Relaxed structures: P-3m1 SrMg2N2(10-11) on R-3c TeO3(01-12)

3 cells of SrMg2N2(10-11) on 3 of TeO3(01-12), with [11-2-3] along [20-2-1]; the film is strained by +2.3% and −2.8% in the plane and +0.2% along its normal. The learned potential PET-MAD placed the film on the substrate, for up to three pairs of terminations. DFT then relaxed up to 6 Å on each side of the interface, with the rest of the substrate held and the rest of the film rigid, and the same atoms of each slab alone.

The interface (42 Mg, 42 N, 108 O, 21 Sr and 36 Te atoms), relaxed in r2SCAN+rVV10:
249
Lattice="4.883 5.1811 0 -9.7661 5.1811 0 0 0 56" pbc="T T F"
O -3.075 4.127 7.555
O 1.808 4.127 7.555
O -3.075 9.308 7.555
O -1.415 2.418 8.726
O -6.298 7.599 8.726
O -1.415 7.599 8.726
O -5.63 5.045 8.828
O -0.747 5.045 8.828
O 4.136 5.045 8.828
Te -7.312 4.055 9.229
Te -2.429 4.055 9.229
Te 2.454 4.055 9.229
Te -0.014 1.45 9.578
Te -4.897 6.631 9.578
Te -0.014 6.631 9.578
O -8.118 5.754 9.863
O -3.235 5.754 9.863
O 1.648 5.754 9.863
O -3.972 3.06 9.958
O 0.911 3.06 9.958
O -3.972 8.241 9.958
O -6.631 3.898 11.096
O -1.748 3.898 11.096
O 3.135 3.898 11.096
O -0.796 1.294 11.262
O -5.68 6.475 11.262
O -0.796 6.475 11.262
O -3.315 2.102 12.438
O 1.568 2.102 12.438
O -4.027 4.711 12.421
O 0.856 4.711 12.421
O -3.315 7.283 12.438
O -4.027 9.892 12.421
Te -2.439 3.747 12.931
Te 2.444 3.747 12.931
Te -2.439 8.928 12.931
Te 0.005 1.151 13.01
Te -4.879 6.332 13.01
Te 0.005 6.332 13.01
O -0.877 2.777 13.486
O -6.447 5.367 13.486
O -1.564 5.368 13.486
O 3.319 5.367 13.486
O -5.761 7.958 13.486
O -0.877 7.958 13.486
O 0.687 1.013 14.761
O -3.128 3.604 14.761
O 1.755 3.604 14.761
O -4.196 6.194 14.761
O 0.687 6.194 14.761
O -3.128 8.785 14.761
O -1.564 1.84 16.036
O -5.761 4.431 16.036
O -0.877 4.431 16.036
O 4.006 4.431 16.036
O -6.447 7.021 16.036
O -1.564 7.021 16.036
Te 0 0.869 16.535
Te -2.442 3.459 16.535
Te 2.442 3.459 16.535
Te -4.883 6.05 16.535
Te 0 6.05 16.535
Te -2.441 8.64 16.535
O -4.005 2.487 17.034
O 0.878 2.487 17.034
O -8.202 5.078 17.034
O -3.319 5.078 17.034
O 1.564 5.078 17.034
O -4.005 7.669 17.034
O -0.686 0.724 18.309
O -1.755 3.314 18.309
O -5.57 5.905 18.309
O -0.686 5.905 18.309
O -6.638 8.495 18.309
O -1.755 8.495 18.309
O -4.005 4.141 19.584
O 0.878 4.141 19.584
O -8.202 6.732 19.584
O -3.319 6.732 19.584
O 1.564 6.732 19.584
O -4.005 9.323 19.584
Te 0 0.579 20.083
Te -2.442 3.17 20.083
Te 2.442 3.17 20.083
Te -4.883 5.76 20.083
Te 0 5.76 20.083
Te -2.441 8.351 20.083
O -0.877 2.198 20.582
O -6.447 4.788 20.582
O -1.564 4.788 20.582
O 3.319 4.788 20.582
O -5.761 7.379 20.582
O -0.877 7.379 20.582
O -3.128 3.025 21.857
O 1.755 3.025 21.857
O -9.08 5.615 21.857
O -4.197 5.615 21.857
O 0.687 5.615 21.857
O -3.128 8.206 21.857
O -1.564 1.261 23.132
O -5.761 3.852 23.132
O -0.877 3.852 23.132
O -6.447 6.443 23.132
O -1.564 6.442 23.132
O -5.761 9.033 23.132
Te 0.004 0.298 23.631
Te -2.431 2.884 23.632
Te 2.446 2.877 23.642
Te -4.888 5.462 23.642
Te 0.004 5.475 23.648
Te -2.446 8.056 23.645
O 0.866 1.937 24.115
O -8.191 4.505 24.119
O -3.318 4.5 24.13
O -4.039 7.101 24.122
O 0.867 7.121 24.089
O 1.551 4.479 24.184
O -1.625 2.91 25.366
O -5.659 5.267 25.398
O 4.192 5.379 25.399
O -0.552 5.444 25.532
O -1.818 7.836 25.469
O -6.667 7.99 25.485
O 1.982 6.153 26.283
O -3.325 5.799 26.431
O -8.102 6.015 26.417
O -4.159 8.601 26.464
O -4.183 3.151 26.566
Te -2.321 2.637 27.149
Te -4.844 4.863 27.105
Te -9.625 5.11 27.109
Te -2.72 7.556 27.148
Te 0.432 5.569 27.197
Te -7.191 7.586 27.267
O 0.679 3.783 27.44
O -6.343 3.935 27.819
O 3.475 4.176 27.781
O -5.578 6.573 27.831
O -0.712 1.53 27.854
O -1.122 5.901 28.192
O 1.373 6.545 28.611
O -4.048 4.756 28.825
O -8.854 5.124 28.813
Mg 0.64 1.93 29.408
Mg -2.262 4.998 29.796
Mg -5.089 6.345 29.972
Sr -0.208 7.878 30.062
O 0.716 3.946 30.226
Sr 2.974 5.227 30.16
Sr -3.532 9.09 30.804
N 0.1 4.87 30.93
N -3.05 6.582 30.902
N -6.005 8.092 30.906
N -2.677 3.381 31.17
N 0.426 1.35 31.313
N -5.985 4.912 31.311
Mg -0.743 3.026 31.793
Mg -7.198 6.628 31.801
Mg -3.937 4.928 31.935
Mg -2.651 6.963 32.926
Mg -5.969 8.654 32.943
Mg 0.493 5.248 33.032
Sr -3.062 2.564 33.679
N 2.538 5.123 33.653
N -0.675 6.86 33.707
N -3.919 8.611 33.658
Sr 0.208 0.829 33.751
Sr -6.285 4.315 33.773
N -0.425 3.491 33.906
N -3.673 5.21 33.993
N -6.941 6.941 33.958
Mg 1.657 3.418 34.588
Mg -1.639 5.166 34.616
Mg -4.843 6.897 34.59
Mg 2.759 5.52 35.77
Mg -0.496 7.247 35.77
Mg -3.751 8.974 35.77
N -0.054 0.305 36.446
N -3.31 2.032 36.446
N -6.565 3.759 36.446
Sr -0.735 2.918 36.587
Sr -3.99 4.645 36.587
Sr -7.245 6.372 36.587
N 1.842 3.806 36.731
N -1.414 5.534 36.731
N -4.669 7.261 36.731
Mg 0.655 5.498 37.406
Mg -2.6 7.225 37.406
Mg -5.855 8.952 37.406
Mg 0.14 0.656 38.574
Mg -3.116 2.383 38.574
Mg -6.371 4.11 38.574
N -1.046 2.349 39.25
N -4.302 4.076 39.25
N -7.557 5.803 39.25
Sr 1.529 3.235 39.39
Sr -1.727 4.962 39.39
Sr -4.982 6.689 39.39
N 0.849 5.85 39.534
N -2.406 7.577 39.534
N -5.661 9.304 39.534
Mg 2.919 5.815 40.21
Mg -0.337 7.542 40.21
Mg -3.592 9.269 40.21
Mg -0.852 2.7 41.377
Mg -4.108 4.427 41.377
Mg -7.363 6.154 41.377
N 1.217 2.666 42.053
N -2.038 4.393 42.053
N -5.294 6.12 42.053
Sr 0.537 5.279 42.194
Sr -2.719 7.006 42.194
Sr -5.974 8.733 42.194
N -1.77 0.986 42.338
N -5.026 2.713 42.338
N -8.281 4.44 42.338
Mg 0.299 0.951 43.013
Mg -2.956 2.678 43.013
Mg -6.212 4.405 43.013
Mg 1.42 3.028 44.176
Mg -1.836 4.755 44.176
Mg -5.091 6.482 44.176
N 0.234 4.72 44.801
N -3.022 6.447 44.801
N -6.277 8.174 44.801
Sr 2.829 5.645 44.975
Sr -0.426 7.372 44.975
Sr -3.681 9.1 44.975
N 0.507 1.326 45.175
N -2.748 3.053 45.175
N -6.004 4.78 45.175
Mg -0.679 3.012 45.852
Mg -3.934 4.739 45.852
Mg -7.19 6.466 45.852
Mg 0.475 5.154 46.86
Mg -2.78 6.881 46.86
Mg -6.036 8.608 46.86
N 2.531 5.097 47.521
N -0.724 6.824 47.521
N -3.979 8.551 47.521
N -0.428 3.464 47.943
N -3.683 5.191 47.943
N -6.939 6.918 47.943
Sr 0.183 0.73 47.981
Sr -3.073 2.457 47.981
Sr -6.328 4.184 47.981
Mg 1.641 3.424 48.438
Mg -1.615 5.151 48.438
Mg -4.87 6.878 48.438

The strained slab of P-3m1 SrMg2N2(10-11) alone (42 Mg, 42 N and 21 Sr atoms), relaxed in r2SCAN+rVV10:
105
Lattice="4.883 5.1811 0 -9.7661 5.1811 0 0 0 32" pbc="T T F"
Mg 1.4 3.039 6.975
Mg -1.856 4.767 6.976
Mg -5.111 6.493 6.975
Sr 2.863 5.736 7.415
Sr -0.391 7.464 7.414
Sr -3.648 9.189 7.416
N 0.213 4.728 7.453
N -3.042 6.455 7.453
N -6.298 8.182 7.453
N 0.507 1.363 7.879
N -2.748 3.09 7.879
N -6.004 4.817 7.88
Mg -0.69 3.034 8.533
Mg -3.945 4.762 8.534
Mg -7.201 6.488 8.534
Mg 0.468 5.182 9.544
Mg -2.787 6.909 9.544
Mg -6.043 8.636 9.544
N 2.539 5.144 10.208
N -0.716 6.872 10.209
N -3.971 8.599 10.208
Sr 0.21 0.814 10.417
Sr -3.045 2.541 10.417
Sr -6.301 4.268 10.417
N -0.448 3.469 10.584
N -3.703 5.196 10.585
N -6.959 6.923 10.584
Mg 1.621 3.429 11.212
Mg -1.634 5.156 11.213
Mg -4.89 6.884 11.212
Mg 2.741 5.507 12.377
Mg -0.515 7.234 12.377
Mg -3.77 8.961 12.377
N -0.073 0.292 13.053
N -3.328 2.019 13.053
N -6.584 3.746 13.053
Sr -0.753 2.905 13.194
Sr -4.009 4.632 13.194
Sr -7.264 6.359 13.194
N 1.823 3.793 13.338
N -1.433 5.52 13.338
N -4.688 7.247 13.338
Mg 0.637 5.485 14.014
Mg -2.619 7.212 14.014
Mg -5.874 8.939 14.014
Mg 0.121 0.643 15.181
Mg -3.134 2.37 15.181
Mg -6.39 4.097 15.181
N -1.065 2.336 15.857
N -4.32 4.063 15.857
N -7.576 5.79 15.857
Sr 1.51 3.222 15.998
Sr -1.745 4.949 15.998
Sr -5.001 6.676 15.998
N 0.831 5.837 16.142
N -2.425 7.564 16.142
N -5.68 9.291 16.142
Mg 2.9 5.802 16.817
Mg -0.355 7.529 16.817
Mg -3.611 9.256 16.817
Mg -0.871 2.687 17.985
Mg -4.126 4.414 17.985
Mg -7.382 6.141 17.985
N 1.198 2.652 18.661
N -2.057 4.38 18.661
N -5.312 6.107 18.661
Sr 0.518 5.265 18.802
Sr -2.737 6.992 18.802
Sr -5.993 8.72 18.802
N -1.789 0.973 18.945
N -5.044 2.7 18.945
N -8.3 4.427 18.945
Mg 0.28 0.938 19.621
Mg -2.975 2.665 19.621
Mg -6.231 4.392 19.621
Mg 1.401 3.015 20.784
Mg -1.854 4.742 20.784
Mg -5.11 6.469 20.784
N 0.215 4.706 21.408
N -3.041 6.434 21.408
N -6.296 8.161 21.408
Sr 2.811 5.632 21.583
Sr -0.445 7.359 21.583
Sr -3.7 9.086 21.583
N 0.489 1.313 21.783
N -2.767 3.04 21.783
N -6.022 4.767 21.783
Mg -0.698 2.999 22.459
Mg -3.953 4.726 22.459
Mg -7.208 6.453 22.459
Mg 0.456 5.141 23.467
Mg -2.799 6.868 23.467
Mg -6.054 8.595 23.467
N 2.513 5.084 24.128
N -0.743 6.811 24.128
N -3.998 8.538 24.128
Sr 0.164 0.717 24.589
Sr -3.091 2.444 24.589
N -0.446 3.451 24.551
Sr -6.347 4.171 24.589
N -3.702 5.178 24.551
N -6.957 6.905 24.551
Mg 1.622 3.41 25.045
Mg -1.634 5.138 25.045
Mg -4.889 6.865 25.045
